Relaxed structures from a DFT study of the aqueous cleavage of the Sn-O bond of Sn(OH)3-OGa(OH)2(H2O) (a cluster model of an oxide of In, Ga, Zn or Sn, such as IGZO or ITO) by F⁻; 3 further explicit waters

They can include metastable forms and fragments. Learned potentials proposed many of the starting structures.

The reactants' complex (1 F, 1 Ga, 13 H, 10 O and 1 Sn atoms, charge -1, singlet), relaxed in B3LYP-D4 in a continuum of water:
26
pbc="F F F"
O 2.074 -1.491 -0.879
Ga 0.785 -2.297 0.192
O 0.685 -4.12 0.315
O 0.779 -1.466 1.856
O -0.739 -1.557 -0.718
Sn -1.344 0.515 -0.824
O -0.916 0.483 1.318
O -1.658 0.393 -2.82
O -3.263 -0.06 -0.497
F -0.243 2.804 1.833
O 1.859 2.617 0.381
O 0.805 0.783 -1.187
O -1.513 2.527 -0.665
H 2.936 -1.42 -0.442
H 0.827 -4.549 -0.542
H -3.452 -0.099 0.453
H 0.464 -2.048 2.564
H -0.603 1.412 1.633
H -0.866 0.665 -3.307
H 1.092 2.741 1.017
H -0.257 -0.217 1.618
H 2.585 2.259 0.914
H 1.234 1.476 -0.591
H -1.525 -2.127 -0.69
H -1.124 2.824 0.184
H 1.376 -0.048 -1.115

The products' complex (1 F, 1 Ga, 13 H, 10 O and 1 Sn atoms, charge -1, singlet), relaxed in B3LYP-D4 in a continuum of water:
26
pbc="F F F"
O 0.915 3.969 1.308
Ga 0.268 2.311 0.803
O -1.588 2.392 0.652
O 0.923 1.737 -0.86
O 0.662 0.931 2.012
Sn 0.715 -2.021 -0.738
O -0.381 -0.334 -1.743
O -1.009 -3.075 -0.957
O 2.25 -0.744 -0.466
F 1.341 -2.563 -2.591
O -2.45 -0.015 -0.019
O 1.744 -3.444 0.284
O -0.301 -1.273 1.073
H 1.867 3.939 1.484
H -2.002 2.772 1.441
H 1.957 0.183 -0.59
H 1.17 2.462 -1.453
H 0.084 0.536 -1.514
H -1.006 -3.523 -1.816
H -2.246 0.926 0.264
H -1.274 -0.247 -1.323
H -3.412 -0.108 -0.05
H 1.23 -4.265 0.324
H 1.615 0.856 2.174
H -1.211 -0.965 0.83
H 0.14 -0.438 1.47

An intermediate (1 F, 1 Ga, 13 H, 10 O and 1 Sn atoms, charge -1, singlet), relaxed in B3LYP-D4 in a continuum of water:
26
pbc="F F F"
O 2.518 -2.161 1.446
Ga 1.618 -0.593 1.107
O 1.534 0.497 2.6
O 2.19 0.514 -0.27
O -0.163 -1.034 0.517
Sn -1.597 0.06 -0.652
O -0.604 -0.412 -2.371
O -2.353 0.724 1.135
O -2.808 -1.564 -0.836
F -2.812 1.358 -1.633
O -0.107 1.675 -0.557
O -0.378 2.379 2.028
O 1.996 -1.028 -2.561
H 2.511 -2.744 0.672
H 1.372 0.001 3.416
H 2.294 -0.009 -1.098
H -0.57 -1.771 0.999
H 1.022 -0.814 -2.53
H -3.18 1.206 0.981
H -3.478 -1.568 -0.134
H 0.842 1.296 -0.555
H -0.175 2.119 0.337
H 0.316 1.736 2.326
H -1.181 1.817 1.901
H 2.317 -0.632 -3.384
H -1.123 -1.05 -2.885
